Relaxed surfaces of WO6Li6 (R-3)

Miller indices refer to the conventional cell with roughly a = 8.0 Å, c = 7.1 Å. A slab's termination, or an adsorbate's site, needn't be the most stable one. Unless it was free, the lattice is the bulk crystal's, which may come from another functional.

A (10-11) slab (18 Li, 18 O and 3 W atoms), relaxed in PBEsol:
39
Lattice="5.0585 0 0 -0.9476 4.9689 0 0 0 28.3719" pbc="T T F"
Li 4.147 3.349 7.523
O 3.139 1.834 7.81
Li 2.472 0.088 8.17
O 0.761 3.246 8.274
Li 4.666 1.192 8.913
O 3.147 4.29 8.904
W 2.247 2.624 9.281
O 1.381 0.928 9.651
Li -0.202 3.921 9.845
O 3.758 2.072 10.405
Li 2.776 0.306 10.84
O 1.44 3.368 10.907
Li 0.455 1.747 11.325
Li 3.043 2.466 12.172
O 2.114 0.809 12.607
Li 0.713 3.887 12.76
O -0.229 2.118 13.122
Li 3.702 0.177 13.752
O 2.136 3.224 13.866
W 1.268 1.533 14.186
O -0.547 4.811 14.506
Li 3.893 2.889 14.62
O 2.766 0.948 15.25
Li 0.876 4.148 15.612
O 0.422 2.257 15.765
Li 4.552 0.599 16.2
Li 2.081 1.319 17.046
Li -0.239 2.76 17.531
O 0.149 4.667 17.464
O 3.837 0.994 17.967
Li 1.791 4.114 18.527
O 1.155 2.138 18.721
W 0.289 0.442 19.091
Li 2.929 1.874 19.459
O 3.5 3.745 19.468
O 0.828 4.788 20.098
Li 0.065 2.978 20.202
O 4.456 1.232 20.562
Li 2.501 4.685 20.849

A (21-34) slab (48 Li, 48 O and 8 W atoms), relaxed in PBEsol:
104
Lattice="5.0585 0 0 1.8951 16.7646 0 0 0 27.5915" pbc="T T F"
O 5.087 3.485 7.375
O 3.221 1.378 7.492
Li 1.615 2.388 7.456
Li 4.528 0.082 7.643
W 4.143 2.549 8.632
Li 0.964 4.464 8.606
O 0.575 1.273 8.73
O 2.627 3.709 8.761
O 5.949 15.51 8.824
Li 2.302 0.379 8.975
Li 5.397 12.08 9.044
O 4.108 13.394 8.963
Li 2.521 14.441 9.032
O 5.012 3.671 10.041
Li 4.876 0.035 10.074
O 6.52 13.244 10.141
O 3.357 1.48 10.191
Li 1.684 2.679 10.165
O 4.953 10.74 10.235
W 5.057 14.503 10.163
O 3.562 15.735 10.198
Li 3.376 4.589 10.32
O 3.118 8.617 10.368
Li 1.526 9.662 10.441
Li 3.189 12.373 10.409
Li 4.428 7.341 10.468
Li 2.68 0.173 11.493
O 5.526 8.468 11.545
Li 5.797 11.982 11.5
Li 0.526 4.652 11.643
O 3.955 5.937 11.58
W 4.056 9.736 11.577
O 2.564 10.963 11.594
O 4.225 13.486 11.633
O 5.937 15.576 11.554
Li 3.757 2.517 11.731
Li 2.672 14.847 11.669
O 2.297 3.806 11.772
Li 2.213 7.6 11.825
Li 4.895 7.155 12.849
O 1.632 6.171 13.003
O 3.217 8.743 13.038
O 4.952 10.805 12.955
Li 3.531 12.155 13.017
O 3.089 1.211 13.113
O 4.656 3.782 13.111
W 3.137 4.976 13.08
Li 1.705 10.107 13.095
Li 6.559 16.667 13.137
Li 4.727 14.557 13.161
Li 1.359 2.808 13.264
O 3.26 15.84 13.27
Li 4.02 2.399 14.328
O 4.015 6.131 14.322
Li 2.548 7.414 14.431
W 2.242 0.231 14.512
O 0.724 1.425 14.481
O 2.29 3.995 14.478
Li 0.715 5.304 14.454
Li 5.569 11.864 14.496
Li 3.744 9.816 14.574
O 2.322 11.167 14.637
O 4.058 13.229 14.553
O 5.643 15.8 14.588
Li 2.379 14.816 14.743
O 3.082 1.401 15.82
Li 5.062 14.371 15.766
Li 4.853 0.555 15.949
Li 1.622 2.69 15.86
Li 4.602 7.125 15.922
O 1.337 6.396 16.038
O 3.049 8.486 15.958
O 4.71 11.008 15.997
W 3.218 12.236 16.014
O 1.748 13.504 16.046
O 3.32 16.034 16.012
Li 2.699 5.034 16.099
Li 1.478 9.99 16.091
Li 2.847 14.631 17.123
Li 4.085 9.599 17.182
Li 5.748 12.309 17.151
O 4.156 13.355 17.223
Li 2.003 0.618 17.272
Li 3.695 2.528 17.426
O 2.022 3.727 17.4
O 3.713 6.237 17.393
W 2.218 7.468 17.428
O 2.321 11.231 17.356
Li 5.562 5.172 17.517
O 5.813 8.728 17.451
O 0.367 1.536 17.551
Li 1.877 9.892 18.547
Li 3.078 4.828 18.617
Li 4.753 7.531 18.56
O 3.167 8.578 18.628
O 2.752 1.497 18.831
O 1.325 6.461 18.767
O 4.804 3.934 18.861
Li 4.415 0.743 18.986
W 1.236 2.658 18.96
Li 0.851 5.125 19.949
Li 3.764 2.819 20.135
O 2.158 3.829 20.1
O 0.292 1.722 20.216

A (2-1-13) slab (36 Li, 36 O and 6 W atoms), relaxed in PBEsol:
78
Lattice="5.0585 0 0 -0.9476 12.092 0 0 0 28.1409" pbc="T T F"
O 2.247 10.669 7.398
Li 4.121 0.109 7.812
Li 3.825 9.822 8.1
O -0.207 11.655 8.367
O 0.369 9.011 8.716
Li 1.55 1.234 9.009
W 1.294 10.633 8.956
O 2.214 2.991 9.34
O 3.128 0.244 9.484
Li 1.677 8.081 9.609
Li 3.228 4.491 9.651
O 2.775 9.621 9.779
Li 3.729 1.967 10.128
Li 3.942 11.675 10.11
O -0.177 4.128 10.337
Li -0.556 9.075 10.513
O 0.463 1.461 10.681
O 0.492 10.685 10.839
W 1.324 3.168 10.996
Li 0.523 5.797 11.056
O 2.205 4.872 11.262
O 1.124 7.608 11.32
Li 1.918 0.366 11.414
Li 2.032 9.395 11.579
O 2.844 2.257 11.836
Li 3.886 4.117 12.036
Li 2.745 6.61 12.108
O 3.87 8.646 12.338
Li 4.598 1.541 12.512
O 4.498 5.99 12.697
Li -0.194 10.442 12.651
O 0.523 3.198 12.793
W 0.297 7.7 13.096
O 1.2 0.145 13.334
Li 0.811 4.951 13.545
O 1.188 9.353 13.456
Li 2.129 1.848 13.586
O 1.792 6.705 13.81
Li 2.939 8.761 14.012
Li 1.814 11.187 14.129
O 3.908 1.151 14.331
Li -0.17 2.905 14.596
Li 3.571 6.008 14.555
O 3.564 10.595 14.685
O -0.558 7.711 14.807
W 0.345 0.156 15.045
O 0.118 4.658 15.348
O 1.202 1.866 15.444
Li -0.112 9.506 15.49
Li 1.102 6.315 15.629
O 0.882 11.302 15.803
Li 2.955 1.246 16.033
Li 1.814 3.74 16.105
O 2.856 5.599 16.305
Li 2.721 10.553 16.562
Li 3.782 7.49 16.727
O 4.576 0.248 16.821
O 3.495 2.984 16.879
Li 0.119 2.06 17.085
W 4.376 4.688 17.145
O 4.26 9.264 17.302
O 0.179 6.395 17.46
Li 0.249 10.873 17.628
O 0.818 3.729 17.804
Li 1.971 5.89 18.013
Li 0.81 8.274 18.031
O 1.978 10.327 18.362
Li 2.472 3.365 18.49
Li 3.075 11.868 18.532
O 2.572 7.612 18.656
O 3.486 4.865 18.801
Li 4.149 6.622 19.132
W 3.458 9.315 19.185
O -0.676 10.937 19.425
O -0.099 8.293 19.774
Li 0.927 10.126 20.041
Li 1.578 7.747 20.329
O 2.505 9.279 20.743
